Relaxed structures from a DFT study of C at the Σ9 (114)[1-10] symmetric tilt grain boundary in fcc Cu

They can include metastable forms and reference structures, such as a clean host or a free molecule. Learned potentials proposed many of the starting structures, and made any amorphous part.

A periodic cell (1 C and 216 Cu atoms), relaxed in r2SCAN with the first 32 atoms held:
217
Lattice="10.1135 0 0 5.0567 10.727 0 0 0 22.9923" pbc="T T T"
Cu 5.689 7.987 0.037
Cu 8.217 7.987 0.037
Cu 10.745 7.987 0.037
Cu 13.273 7.987 0.037
Cu 3.16 4.641 0.603
Cu 5.689 4.641 0.603
Cu 8.217 4.641 0.603
Cu 10.745 4.641 0.603
Cu 0.632 0.581 1.017
Cu 3.16 0.581 1.017
Cu 5.689 0.581 1.017
Cu 8.217 0.581 1.017
Cu 4.425 6.601 1.585
Cu 6.953 6.601 1.585
Cu 9.481 6.601 1.585
Cu 12.009 6.601 1.585
Cu 0.632 1.237 21.408
Cu 3.16 1.237 21.408
Cu 5.689 1.237 21.408
Cu 8.217 1.237 21.408
Cu 4.425 5.945 21.976
Cu 6.953 5.945 21.976
Cu 9.481 5.945 21.976
Cu 12.009 5.945 21.976
Cu 6.953 10.004 22.389
Cu 9.481 10.004 22.389
Cu 12.009 10.004 22.389
Cu 14.538 10.004 22.389
Cu 1.896 2.623 22.955
Cu 4.425 2.623 22.955
Cu 6.953 2.623 22.955
Cu 9.481 2.623 22.955
Cu 4.426 9.212 2.011
Cu 6.954 9.212 2.01
Cu 9.484 9.212 2.009
Cu 12.012 9.216 2.008
Cu 3.164 2.744 2.139
Cu 5.695 2.745 2.143
Cu 8.217 2.744 2.143
Cu 10.746 2.744 2.139
Cu 3.163 5.033 3.019
Cu 5.694 5.03 3.014
Cu 8.211 5.03 3.014
Cu 10.742 5.032 3.019
Cu 1.898 0.836 3.158
Cu 4.429 0.835 3.16
Cu 6.955 0.84 3.164
Cu 9.48 0.834 3.159
Cu 5.691 7.47 3.565
Cu 8.219 7.469 3.565
Cu 10.752 7.47 3.58
Cu 13.272 7.47 3.58
Cu 1.898 3.26 4.208
Cu 4.43 3.259 4.214
Cu 6.955 3.268 4.227
Cu 9.478 3.256 4.213
Cu 5.692 9.764 4.298
Cu 8.221 9.765 4.298
Cu 10.752 9.762 4.314
Cu 13.273 9.761 4.313
Cu 4.445 5.721 5.018
Cu 6.956 5.738 5.031
Cu 9.467 5.72 5.019
Cu 12.014 5.71 5.024
Cu 3.162 1.415 5.247
Cu 10.75 1.415 5.245
Cu 5.689 1.417 5.256
Cu 8.22 1.415 5.256
Cu 4.467 8.048 5.725
Cu 6.958 8.047 5.74
Cu 9.45 8.047 5.725
Cu 12.014 8.042 5.769
Cu 3.169 3.923 6.238
Cu 10.745 3.921 6.237
Cu 5.692 3.96 6.253
Cu 8.221 3.96 6.252
Cu 6.956 10.357 6.445
Cu 9.47 10.368 6.449
Cu 14.555 10.37 6.448
Cu 12.011 10.387 6.463
Cu 10.641 6.243 7.15
Cu 3.28 6.249 7.152
Cu 5.725 6.318 7.195
Cu 8.193 6.316 7.196
Cu 1.9 2.08 7.284
Cu 4.43 2.094 7.286
Cu 6.957 2.115 7.29
Cu 9.484 2.095 7.284
C 12.016 7.413 7.724
Cu 5.728 8.616 7.933
Cu 8.187 8.615 7.935
Cu 10.629 8.682 7.944
Cu 13.399 8.689 7.942
Cu 12.016 4.487 8.342
Cu 4.451 4.488 8.359
Cu 6.958 4.515 8.362
Cu 9.466 4.488 8.359
Cu 0.636 0.307 8.482
Cu 3.161 0.307 8.482
Cu 5.683 0.344 8.492
Cu 8.229 0.347 8.492
Cu 3.165 2.591 9.367
Cu 5.697 2.604 9.382
Cu 8.215 2.605 9.383
Cu 10.745 2.593 9.366
Cu 4.465 6.855 9.541
Cu 6.958 6.867 9.508
Cu 9.449 6.856 9.541
Cu 12.014 6.839 9.604
Cu 6.957 9.48 9.947
Cu 12.014 9.506 9.94
Cu 9.467 9.498 9.956
Cu 14.561 9.499 9.957
Cu 3.17 4.745 10.503
Cu 10.746 4.744 10.504
Cu 5.695 4.765 10.51
Cu 8.221 4.764 10.51
Cu 0.642 0.719 10.919
Cu 3.157 0.717 10.919
Cu 5.692 0.713 10.921
Cu 8.221 0.714 10.921
Cu 5.694 8.1 11.495
Cu 8.22 8.099 11.494
Cu 10.747 8.12 11.501
Cu 13.282 8.122 11.502
Cu 1.9 2.733 11.556
Cu 4.428 2.722 11.56
Cu 6.956 2.728 11.564
Cu 9.485 2.721 11.562
Cu 4.423 6.085 12.111
Cu 6.958 6.081 12.12
Cu 9.493 6.083 12.111
Cu 12.015 6.086 12.101
Cu 6.956 10.138 12.537
Cu 9.481 10.145 12.541
Cu 12.012 10.147 12.541
Cu 14.544 10.149 12.542
Cu 3.166 4.121 13.099
Cu 5.691 4.124 13.097
Cu 8.223 4.123 13.096
Cu 10.748 4.121 13.098
Cu 3.162 1.511 13.531
Cu 5.692 1.513 13.536
Cu 8.221 1.512 13.535
Cu 10.751 1.512 13.531
Cu 4.431 7.978 13.669
Cu 6.958 7.975 13.668
Cu 9.484 7.976 13.67
Cu 12.014 7.978 13.668
Cu 4.429 5.69 14.535
Cu 6.958 5.688 14.54
Cu 9.486 5.689 14.535
Cu 12.014 5.69 14.528
Cu 5.693 9.889 14.677
Cu 8.22 9.889 14.677
Cu 10.748 9.89 14.676
Cu 13.277 9.891 14.676
Cu 1.9 3.26 15.09
Cu 4.429 3.256 15.089
Cu 6.957 3.258 15.087
Cu 9.485 3.256 15.088
Cu 5.693 7.461 15.741
Cu 8.22 7.461 15.741
Cu 10.749 7.459 15.738
Cu 13.276 7.459 15.738
Cu 1.898 0.965 15.816
Cu 4.426 0.964 15.818
Cu 6.954 0.964 15.818
Cu 9.484 0.964 15.817
Cu 3.162 4.991 16.55
Cu 5.69 4.989 16.551
Cu 8.222 4.988 16.552
Cu 10.75 4.991 16.551
Cu 4.424 9.316 16.757
Cu 6.954 9.317 16.76
Cu 9.483 9.315 16.759
Cu 12.01 9.315 16.759
Cu 3.161 2.681 17.255
Cu 5.691 2.679 17.255
Cu 8.219 2.679 17.255
Cu 10.747 2.681 17.256
Cu 4.426 6.767 17.755
Cu 6.954 6.766 17.758
Cu 9.483 6.766 17.756
Cu 12.011 6.766 17.756
Cu 0.631 0.37 17.957
Cu 3.159 0.37 17.957
Cu 5.688 0.369 17.957
Cu 8.216 0.368 17.956
Cu 4.424 4.395 18.695
Cu 6.954 4.394 18.692
Cu 9.483 4.395 18.695
Cu 12.011 4.396 18.696
Cu 5.687 8.621 18.776
Cu 8.216 8.62 18.777
Cu 10.744 8.62 18.777
Cu 13.272 8.621 18.777
Cu 1.896 2.102 19.421
Cu 4.424 2.102 19.421
Cu 6.952 2.102 19.421
Cu 9.48 2.102 19.422
Cu 3.159 6.197 19.839
Cu 5.688 6.194 19.839
Cu 8.216 6.194 19.84
Cu 10.745 6.195 19.84
Cu 6.95 10.396 19.97
Cu 9.479 10.396 19.969
Cu 12.008 10.396 19.968
Cu 14.536 10.395 19.969
Cu 6.95 8.108 20.85
Cu 4.422 8.108 20.851
Cu 9.479 8.108 20.852
Cu 12.007 8.109 20.851
Cu 3.161 3.846 20.983
Cu 5.69 3.847 20.982
Cu 8.219 3.846 20.984
Cu 10.746 3.846 20.985

A periodic cell (1 C and 216 Cu atoms), relaxed in r2SCAN with the first 32 atoms held:
217
Lattice="10.1135 0 0 5.0567 10.727 0 0 0 22.9923" pbc="T T T"
Cu 5.689 7.987 0.037
Cu 8.217 7.987 0.037
Cu 10.745 7.987 0.037
Cu 13.273 7.987 0.037
Cu 3.16 4.641 0.603
Cu 5.689 4.641 0.603
Cu 8.217 4.641 0.603
Cu 10.745 4.641 0.603
Cu 0.632 0.581 1.017
Cu 3.16 0.581 1.017
Cu 5.689 0.581 1.017
Cu 8.217 0.581 1.017
Cu 4.425 6.601 1.585
Cu 6.953 6.601 1.585
Cu 9.481 6.601 1.585
Cu 12.009 6.601 1.585
Cu 0.632 1.237 21.408
Cu 3.16 1.237 21.408
Cu 5.689 1.237 21.408
Cu 8.217 1.237 21.408
Cu 4.425 5.945 21.976
Cu 6.953 5.945 21.976
Cu 9.481 5.945 21.976
Cu 12.009 5.945 21.976
Cu 6.953 10.004 22.389
Cu 9.481 10.004 22.389
Cu 12.009 10.004 22.389
Cu 14.538 10.004 22.389
Cu 1.896 2.623 22.955
Cu 4.425 2.623 22.955
Cu 6.953 2.623 22.955
Cu 9.481 2.623 22.955
Cu 4.427 9.21 2.008
Cu 6.955 9.209 2.007
Cu 9.485 9.211 2.007
Cu 12.013 9.211 2.006
Cu 3.162 2.745 2.14
Cu 5.691 2.745 2.14
Cu 8.22 2.745 2.141
Cu 10.746 2.745 2.141
Cu 3.157 5.032 3.02
Cu 5.692 5.031 3.02
Cu 8.218 5.032 3.022
Cu 10.745 5.032 3.022
Cu 1.899 0.837 3.156
Cu 4.426 0.836 3.156
Cu 6.953 0.837 3.156
Cu 9.483 0.835 3.156
Cu 5.691 7.463 3.567
Cu 8.219 7.464 3.568
Cu 10.747 7.465 3.568
Cu 13.274 7.463 3.567
Cu 1.897 3.259 4.213
Cu 4.426 3.26 4.212
Cu 6.955 3.258 4.214
Cu 9.483 3.258 4.216
Cu 5.695 9.757 4.287
Cu 8.221 9.759 4.289
Cu 10.749 9.759 4.289
Cu 13.276 9.758 4.287
Cu 4.427 5.728 5.027
Cu 6.957 5.729 5.036
Cu 9.484 5.729 5.038
Cu 12.012 5.729 5.037
Cu 3.166 1.413 5.244
Cu 5.691 1.412 5.244
Cu 8.22 1.408 5.241
Cu 10.75 1.408 5.241
Cu 4.429 8.039 5.719
Cu 6.959 8.038 5.726
Cu 9.487 8.04 5.726
Cu 12.014 8.037 5.726
Cu 8.219 3.95 6.233
Cu 10.753 3.949 6.233
Cu 3.167 3.951 6.233
Cu 5.691 3.952 6.232
Cu 14.544 10.35 6.419
Cu 6.961 10.352 6.424
Cu 9.487 10.355 6.428
Cu 12.013 10.352 6.424
Cu 3.173 6.321 7.171
Cu 5.687 6.322 7.171
Cu 8.22 6.32 7.183
Cu 10.755 6.32 7.184
Cu 1.902 2.104 7.268
Cu 4.431 2.107 7.271
Cu 6.96 2.105 7.267
Cu 9.488 2.104 7.265
Cu 5.698 8.613 7.873
Cu 8.227 8.619 7.876
Cu 10.753 8.62 7.875
Cu 13.284 8.613 7.872
Cu 4.432 4.515 8.327
Cu 6.947 4.516 8.318
Cu 9.489 4.507 8.304
Cu 12.031 4.515 8.32
Cu 0.636 0.317 8.429
Cu 3.167 0.326 8.441
Cu 5.698 0.326 8.44
Cu 8.228 0.317 8.428
Cu 3.166 2.604 9.358
Cu 5.697 2.603 9.357
Cu 8.22 2.591 9.361
Cu 10.754 2.591 9.362
Cu 9.489 6.935 9.446
Cu 4.432 6.869 9.479
Cu 6.948 6.889 9.471
Cu 12.03 6.887 9.469
Cu 14.546 9.443 9.849
Cu 12.012 9.451 9.85
Cu 6.967 9.453 9.852
Cu 9.489 9.477 9.865
Cu 8.178 4.829 10.404
Cu 10.804 4.825 10.409
Cu 3.18 4.767 10.481
Cu 5.687 4.765 10.482
Cu 0.664 0.621 10.838
Cu 8.196 0.62 10.838
Cu 3.17 0.674 10.865
Cu 5.688 0.674 10.864
Cu 1.922 2.662 11.55
Cu 4.431 2.697 11.542
Cu 5.695 8.171 11.478
Cu 8.217 8.2 11.489
Cu 10.762 8.202 11.489
Cu 13.282 8.171 11.478
Cu 9.487 2.472 11.622
Cu 6.94 2.66 11.552
C 9.487 4.362 11.741
Cu 4.436 6.121 12.078
Cu 6.935 6.133 12.086
Cu 12.049 6.133 12.087
Cu 9.492 6.229 12.095
Cu 6.962 10.194 12.559
Cu 9.485 10.213 12.56
Cu 12.009 10.197 12.56
Cu 14.542 10.215 12.553
Cu 3.18 4.135 13.067
Cu 5.683 4.135 13.067
Cu 8.173 4.089 13.13
Cu 10.803 4.088 13.13
Cu 3.17 1.547 13.548
Cu 5.689 1.546 13.549
Cu 8.203 1.494 13.605
Cu 10.771 1.494 13.605
Cu 4.431 8.007 13.644
Cu 6.961 8.002 13.655
Cu 9.488 8.037 13.67
Cu 12.014 8.003 13.656
Cu 4.429 5.713 14.511
Cu 6.945 5.707 14.521
Cu 9.486 5.715 14.532
Cu 12.028 5.707 14.523
Cu 5.693 9.892 14.692
Cu 8.217 9.92 14.691
Cu 10.754 9.92 14.691
Cu 13.279 9.892 14.693
Cu 1.92 3.28 15.1
Cu 4.431 3.289 15.092
Cu 6.943 3.278 15.099
Cu 9.489 3.264 15.122
Cu 5.691 7.475 15.729
Cu 8.218 7.477 15.729
Cu 10.753 7.476 15.73
Cu 13.281 7.475 15.73
Cu 1.899 0.983 15.84
Cu 4.428 0.994 15.825
Cu 6.957 0.981 15.839
Cu 9.486 0.963 15.847
Cu 8.217 5.003 16.539
Cu 10.754 5.003 16.54
Cu 3.173 5.011 16.551
Cu 5.685 5.012 16.55
Cu 4.427 9.319 16.775
Cu 6.954 9.326 16.768
Cu 9.483 9.328 16.759
Cu 12.012 9.324 16.768
Cu 3.166 2.699 17.265
Cu 5.691 2.699 17.264
Cu 8.22 2.693 17.267
Cu 10.751 2.693 17.268
Cu 9.482 6.774 17.747
Cu 4.427 6.783 17.758
Cu 6.955 6.779 17.751
Cu 12.011 6.779 17.751
Cu 0.634 0.377 17.972
Cu 3.164 0.382 17.961
Cu 5.687 0.382 17.96
Cu 8.216 0.377 17.97
Cu 4.426 4.407 18.703
Cu 6.955 4.408 18.69
Cu 9.483 4.406 18.691
Cu 12.011 4.407 18.691
Cu 5.69 8.627 18.785
Cu 8.218 8.626 18.777
Cu 10.742 8.625 18.777
Cu 13.27 8.626 18.785
Cu 1.898 2.112 19.428
Cu 4.425 2.111 19.426
Cu 6.953 2.114 19.428
Cu 9.482 2.111 19.427
Cu 3.159 6.203 19.84
Cu 5.69 6.203 19.839
Cu 8.217 6.203 19.837
Cu 10.744 6.203 19.837
Cu 6.957 10.4 19.971
Cu 9.48 10.4 19.97
Cu 12.004 10.399 19.971
Cu 14.537 10.398 19.974
Cu 4.422 8.109 20.854
Cu 6.952 8.111 20.853
Cu 9.479 8.112 20.852
Cu 12.005 8.111 20.853
Cu 3.16 3.853 20.985
Cu 5.691 3.852 20.985
Cu 8.218 3.852 20.982
Cu 10.746 3.852 20.983

A periodic cell (1 C and 215 Cu atoms), relaxed in r2SCAN with the first 32 atoms held:
216
Lattice="10.1135 0 0 5.0567 10.727 0 0 0 22.9923" pbc="T T T"
Cu 5.689 7.987 0.037
Cu 8.217 7.987 0.037
Cu 10.745 7.987 0.037
Cu 13.273 7.987 0.037
Cu 3.16 4.641 0.603
Cu 5.689 4.641 0.603
Cu 8.217 4.641 0.603
Cu 10.745 4.641 0.603
Cu 0.632 0.581 1.017
Cu 3.16 0.581 1.017
Cu 5.689 0.581 1.017
Cu 8.217 0.581 1.017
Cu 4.425 6.601 1.585
Cu 6.953 6.601 1.585
Cu 9.481 6.601 1.585
Cu 12.009 6.601 1.585
Cu 0.632 1.237 21.408
Cu 3.16 1.237 21.408
Cu 5.689 1.237 21.408
Cu 8.217 1.237 21.408
Cu 4.425 5.945 21.976
Cu 6.953 5.945 21.976
Cu 9.481 5.945 21.976
Cu 12.009 5.945 21.976
Cu 6.953 10.004 22.389
Cu 9.481 10.004 22.389
Cu 12.009 10.004 22.389
Cu 14.538 10.004 22.389
Cu 1.896 2.623 22.955
Cu 4.425 2.623 22.955
Cu 6.953 2.623 22.955
Cu 9.481 2.623 22.955
Cu 4.423 9.21 2.011
Cu 6.951 9.209 2.016
Cu 9.479 9.21 2.012
Cu 12.008 9.208 2.014
Cu 3.156 2.745 2.149
Cu 5.683 2.747 2.148
Cu 8.213 2.745 2.147
Cu 10.742 2.745 2.149
Cu 3.158 5.032 3.028
Cu 5.685 5.034 3.029
Cu 8.213 5.034 3.028
Cu 10.742 5.032 3.028
Cu 1.892 0.831 3.159
Cu 4.419 0.832 3.16
Cu 6.949 0.831 3.157
Cu 9.479 0.832 3.158
Cu 5.686 7.465 3.579
Cu 8.215 7.466 3.579
Cu 10.744 7.463 3.577
Cu 13.273 7.464 3.578
Cu 1.891 3.258 4.231
Cu 4.418 3.26 4.231
Cu 6.947 3.26 4.229
Cu 9.475 3.261 4.227
Cu 5.686 9.757 4.309
Cu 8.213 9.757 4.309
Cu 10.741 9.754 4.301
Cu 13.274 9.756 4.304
Cu 4.421 5.735 5.048
Cu 6.951 5.737 5.046
Cu 9.479 5.733 5.045
Cu 12.008 5.73 5.044
Cu 5.683 1.402 5.242
Cu 8.211 1.403 5.242
Cu 10.738 1.403 5.248
Cu 3.152 1.401 5.252
Cu 9.481 8.038 5.75
Cu 12.012 8.039 5.746
Cu 4.431 8.043 5.752
Cu 6.956 8.04 5.757
Cu 3.154 3.957 6.256
Cu 5.686 3.966 6.252
Cu 8.212 3.964 6.252
Cu 10.738 3.957 6.251
Cu 9.476 10.345 6.449
Cu 12.004 10.35 6.436
Cu 6.941 10.347 6.457
Cu 14.536 10.354 6.461
Cu 3.158 6.322 7.196
Cu 5.689 6.337 7.201
Cu 8.224 6.327 7.202
Cu 10.744 6.317 7.194
Cu 1.88 2.108 7.259
Cu 4.43 2.106 7.259
Cu 6.943 2.105 7.263
Cu 9.459 2.104 7.264
Cu 5.702 8.631 7.947
Cu 8.215 8.617 7.943
Cu 10.755 8.612 7.907
Cu 13.285 8.615 7.908
Cu 4.424 4.523 8.348
Cu 6.952 4.537 8.345
Cu 3.186 0.322 8.442
Cu 9.485 4.507 8.355
Cu 11.998 4.52 8.355
Cu 0.571 0.328 8.502
Cu 5.692 0.319 8.461
Cu 8.195 0.318 8.456
Cu 3.174 2.627 9.349
Cu 5.687 2.607 9.353
Cu 8.191 2.606 9.354
Cu 10.673 2.569 9.397
Cu 4.435 6.867 9.489
Cu 6.966 6.905 9.501
Cu 9.495 6.858 9.494
Cu 12.016 6.864 9.495
C 1.853 1.132 9.782
Cu 9.526 9.448 9.894
Cu 12.028 9.464 9.901
Cu 14.522 9.464 9.914
Cu 6.925 9.613 9.978
Cu 10.759 4.717 10.514
Cu 3.166 4.759 10.495
Cu 5.702 4.767 10.488
Cu 8.232 4.755 10.49
Cu 3.334 0.663 10.934
Cu 5.769 0.697 10.898
Cu 8.255 0.696 10.863
Cu 1.843 2.481 11.532
Cu 4.466 2.726 11.546
Cu 6.977 2.718 11.545
Cu 5.705 8.115 11.452
Cu 8.223 8.142 11.455
Cu 10.766 8.104 11.472
Cu 13.293 8.107 11.473
Cu 9.475 2.653 11.574
Cu 4.434 6.082 12.094
Cu 6.973 6.096 12.084
Cu 9.493 6.092 12.084
Cu 12.02 6.084 12.089
Cu 9.554 10.128 12.548
Cu 12.079 10.136 12.523
Cu 6.962 10.226 12.507
Cu 14.613 10.2 12.465
Cu 3.141 4.078 13.034
Cu 10.774 4.08 13.038
Cu 5.704 4.131 13.075
Cu 8.237 4.124 13.072
Cu 3.186 1.505 13.534
Cu 5.715 1.508 13.52
Cu 8.244 1.502 13.516
Cu 10.759 1.524 13.595
Cu 4.447 8.001 13.624
Cu 6.97 8.01 13.62
Cu 9.499 7.966 13.646
Cu 12.027 7.97 13.646
Cu 4.422 5.687 14.498
Cu 6.969 5.704 14.503
Cu 9.51 5.676 14.504
Cu 12.02 5.673 14.505
Cu 5.709 9.904 14.647
Cu 8.241 9.89 14.656
Cu 10.781 9.88 14.67
Cu 13.306 9.893 14.655
Cu 1.913 3.258 15.076
Cu 4.437 3.262 15.06
Cu 6.967 3.263 15.063
Cu 9.494 3.262 15.077
Cu 5.701 7.464 15.701
Cu 8.232 7.46 15.708
Cu 10.762 7.454 15.721
Cu 13.29 7.46 15.707
Cu 1.919 0.96 15.822
Cu 4.446 0.965 15.803
Cu 6.973 0.966 15.802
Cu 9.496 0.964 15.823
Cu 3.172 4.993 16.53
Cu 5.699 4.997 16.521
Cu 8.226 4.996 16.528
Cu 10.758 4.99 16.535
Cu 4.44 9.314 16.743
Cu 6.964 9.31 16.74
Cu 9.495 9.314 16.744
Cu 12.028 9.311 16.75
Cu 3.175 2.681 17.242
Cu 5.7 2.685 17.238
Cu 8.225 2.685 17.243
Cu 10.757 2.681 17.246
Cu 4.435 6.771 17.736
Cu 6.961 6.772 17.736
Cu 9.49 6.769 17.739
Cu 12.023 6.77 17.741
Cu 5.699 0.371 17.946
Cu 0.643 0.366 17.953
Cu 3.172 0.367 17.951
Cu 8.225 0.37 17.952
Cu 4.432 4.399 18.678
Cu 6.958 4.4 18.677
Cu 9.487 4.398 18.681
Cu 12.018 4.398 18.683
Cu 5.696 8.623 18.77
Cu 8.224 8.622 18.766
Cu 10.753 8.621 18.768
Cu 13.284 8.621 18.772
Cu 1.901 2.105 19.415
Cu 4.429 2.104 19.413
Cu 6.957 2.106 19.415
Cu 9.486 2.103 19.414
Cu 3.167 6.197 19.832
Cu 5.694 6.198 19.829
Cu 8.222 6.197 19.831
Cu 10.751 6.197 19.831
Cu 6.96 10.396 19.966
Cu 9.489 10.397 19.966
Cu 12.014 10.398 19.965
Cu 14.543 10.398 19.966
Cu 4.431 8.109 20.849
Cu 6.958 8.109 20.846
Cu 9.485 8.109 20.846
Cu 12.014 8.109 20.846
Cu 3.163 3.848 20.977
Cu 5.69 3.849 20.975
Cu 8.219 3.849 20.977
Cu 10.747 3.85 20.978

A slab (1 C and 216 Cu atoms), relaxed in r2SCAN with the first 32 atoms held:
217
Lattice="10.1135 0 0 5.0567 10.727 0 0 0 35.8" pbc="T T F"
Cu 0.633 1.252 16.306
Cu 3.161 1.252 16.306
Cu 5.69 1.252 16.306
Cu 8.218 1.252 16.306
Cu 4.426 5.955 16.878
Cu 6.954 5.955 16.878
Cu 9.482 5.955 16.878
Cu 12.01 5.955 16.878
Cu 6.954 10.02 17.302
Cu 9.482 10.02 17.302
Cu 12.01 10.02 17.302
Cu 14.539 10.02 17.302
Cu 1.897 2.639 17.849
Cu 4.426 2.639 17.849
Cu 6.954 2.639 17.849
Cu 9.482 2.639 17.849
Cu 5.69 8.003 17.95
Cu 8.218 8.003 17.95
Cu 10.746 8.003 17.95
Cu 13.274 8.003 17.95
Cu 3.161 4.656 18.496
Cu 5.69 4.656 18.496
Cu 8.218 4.656 18.496
Cu 10.746 4.656 18.496
Cu 0.633 0.592 18.92
Cu 3.161 0.592 18.92
Cu 5.69 0.592 18.92
Cu 8.218 0.592 18.92
Cu 4.426 6.616 19.492
Cu 6.954 6.616 19.492
Cu 9.482 6.616 19.492
Cu 12.01 6.616 19.492
Cu 5.683 8.261 6.486
Cu 8.211 8.261 6.486
Cu 10.738 8.269 6.482
Cu 13.267 8.269 6.482
Cu 4.431 6.11 6.932
Cu 6.946 6.097 6.93
Cu 9.461 6.107 6.933
Cu 12.003 6.137 6.933
Cu 6.947 10.24 7.453
Cu 9.495 10.254 7.464
Cu 12.003 10.283 7.459
Cu 14.512 10.253 7.464
Cu 3.192 4.092 7.791
Cu 10.696 4.089 7.795
Cu 5.69 4.064 7.894
Cu 8.2 4.063 7.893
C 1.89 2.736 8.01
Cu 3.21 1.462 8.501
Cu 10.686 1.46 8.501
Cu 4.412 7.997 8.53
Cu 6.946 7.991 8.529
Cu 9.482 7.995 8.53
Cu 12.004 8.021 8.532
Cu 5.699 1.501 8.579
Cu 8.195 1.5 8.579
Cu 4.414 5.662 9.318
Cu 6.944 5.66 9.333
Cu 9.475 5.658 9.319
Cu 12.002 5.681 9.334
Cu 5.679 9.877 9.584
Cu 8.217 9.877 9.583
Cu 10.741 9.901 9.588
Cu 13.269 9.9 9.588
Cu 6.946 3.26 9.939
Cu 1.89 3.269 9.986
Cu 4.436 3.273 9.954
Cu 9.457 3.27 9.955
Cu 5.682 7.433 10.579
Cu 8.212 7.433 10.579
Cu 10.735 7.44 10.581
Cu 13.272 7.442 10.581
Cu 1.894 0.945 10.78
Cu 4.418 0.961 10.762
Cu 6.951 0.968 10.781
Cu 9.483 0.96 10.765
Cu 3.159 5.01 11.397
Cu 5.683 5.007 11.395
Cu 8.212 5.007 11.396
Cu 10.737 5.009 11.397
Cu 4.424 9.291 11.663
Cu 6.95 9.29 11.661
Cu 9.477 9.29 11.664
Cu 12.007 9.297 11.656
Cu 5.684 2.699 12.141
Cu 8.22 2.701 12.142
Cu 3.16 2.701 12.153
Cu 10.741 2.701 12.155
Cu 4.424 6.782 12.63
Cu 6.95 6.78 12.629
Cu 9.477 6.78 12.633
Cu 12.008 6.783 12.625
Cu 0.631 0.37 12.874
Cu 3.162 0.369 12.874
Cu 5.689 0.367 12.874
Cu 8.219 0.369 12.874
Cu 4.426 4.419 13.568
Cu 6.952 4.416 13.566
Cu 9.479 4.418 13.57
Cu 12.009 4.419 13.565
Cu 5.691 8.623 13.69
Cu 8.217 8.621 13.69
Cu 10.747 8.622 13.687
Cu 13.273 8.624 13.687
Cu 1.898 2.121 14.32
Cu 4.428 2.123 14.32
Cu 6.953 2.119 14.309
Cu 9.48 2.122 14.32
Cu 3.16 6.213 14.729
Cu 5.69 6.211 14.732
Cu 8.217 6.211 14.731
Cu 10.746 6.213 14.728
Cu 6.956 10.403 14.882
Cu 9.483 10.404 14.879
Cu 12.012 10.402 14.883
Cu 14.541 10.403 14.881
Cu 4.425 8.119 15.765
Cu 6.954 8.118 15.767
Cu 9.485 8.119 15.765
Cu 12.013 8.12 15.766
Cu 3.162 3.865 15.869
Cu 5.692 3.864 15.874
Cu 8.216 3.863 15.873
Cu 10.746 3.864 15.866
Cu 4.424 9.228 19.925
Cu 6.952 9.228 19.927
Cu 9.48 9.228 19.927
Cu 12.009 9.228 19.928
Cu 3.16 2.756 20.033
Cu 5.688 2.755 20.032
Cu 8.217 2.755 20.032
Cu 10.745 2.755 20.033
Cu 3.163 5.039 20.916
Cu 5.691 5.04 20.916
Cu 8.22 5.039 20.916
Cu 10.748 5.039 20.916
Cu 1.896 0.849 21.067
Cu 4.425 0.848 21.066
Cu 6.953 0.849 21.069
Cu 9.481 0.848 21.067
Cu 5.691 7.484 21.483
Cu 8.22 7.484 21.484
Cu 10.748 7.484 21.484
Cu 13.276 7.484 21.483
Cu 1.897 3.26 22.111
Cu 4.425 3.26 22.11
Cu 6.954 3.26 22.109
Cu 9.482 3.26 22.11
Cu 5.688 9.78 22.23
Cu 8.217 9.78 22.23
Cu 10.745 9.78 22.23
Cu 13.274 9.781 22.23
Cu 4.425 5.733 22.922
Cu 6.954 5.732 22.922
Cu 9.482 5.732 22.922
Cu 12.01 5.733 22.922
Cu 3.158 1.417 23.166
Cu 5.686 1.417 23.167
Cu 8.215 1.417 23.167
Cu 10.743 1.417 23.166
Cu 4.423 8.064 23.654
Cu 6.951 8.064 23.654
Cu 9.48 8.064 23.655
Cu 12.008 8.065 23.654
Cu 3.157 3.931 24.137
Cu 5.686 3.931 24.137
Cu 8.214 3.931 24.137
Cu 10.742 3.931 24.137
Cu 6.946 10.37 24.399
Cu 9.474 10.369 24.399
Cu 12.003 10.369 24.398
Cu 14.531 10.369 24.399
Cu 3.156 6.328 25.023
Cu 5.685 6.328 25.023
Cu 8.213 6.328 25.023
Cu 10.742 6.328 25.023
Cu 1.889 2.074 25.212
Cu 4.417 2.075 25.213
Cu 6.945 2.075 25.212
Cu 9.474 2.075 25.213
Cu 5.68 8.628 25.851
Cu 8.209 8.628 25.851
Cu 10.737 8.628 25.852
Cu 13.265 8.628 25.852
Cu 4.418 4.534 26.208
Cu 6.946 4.534 26.209
Cu 9.474 4.534 26.208
Cu 12.003 4.534 26.209
Cu 0.622 0.301 26.46
Cu 3.151 0.301 26.46
Cu 5.679 0.301 26.46
Cu 8.207 0.301 26.46
Cu 4.415 6.879 27.218
Cu 6.944 6.879 27.217
Cu 9.473 6.879 27.217
Cu 12.001 6.879 27.217
Cu 3.152 2.647 27.257
Cu 5.68 2.646 27.256
Cu 8.209 2.646 27.257
Cu 10.737 2.646 27.257
Cu 6.944 9.425 27.893
Cu 9.472 9.425 27.893
Cu 12.001 9.425 27.894
Cu 14.529 9.425 27.893
Cu 3.152 4.931 28.322
Cu 5.681 4.931 28.322
Cu 8.209 4.931 28.322
Cu 10.737 4.931 28.322
Cu 0.624 0.742 28.847
Cu 3.153 0.742 28.847
Cu 5.681 0.742 28.848
Cu 8.209 0.742 28.847
Cu 1.888 2.915 29.296
Cu 4.417 2.915 29.297
Cu 6.945 2.914 29.297
Cu 9.473 2.915 29.297
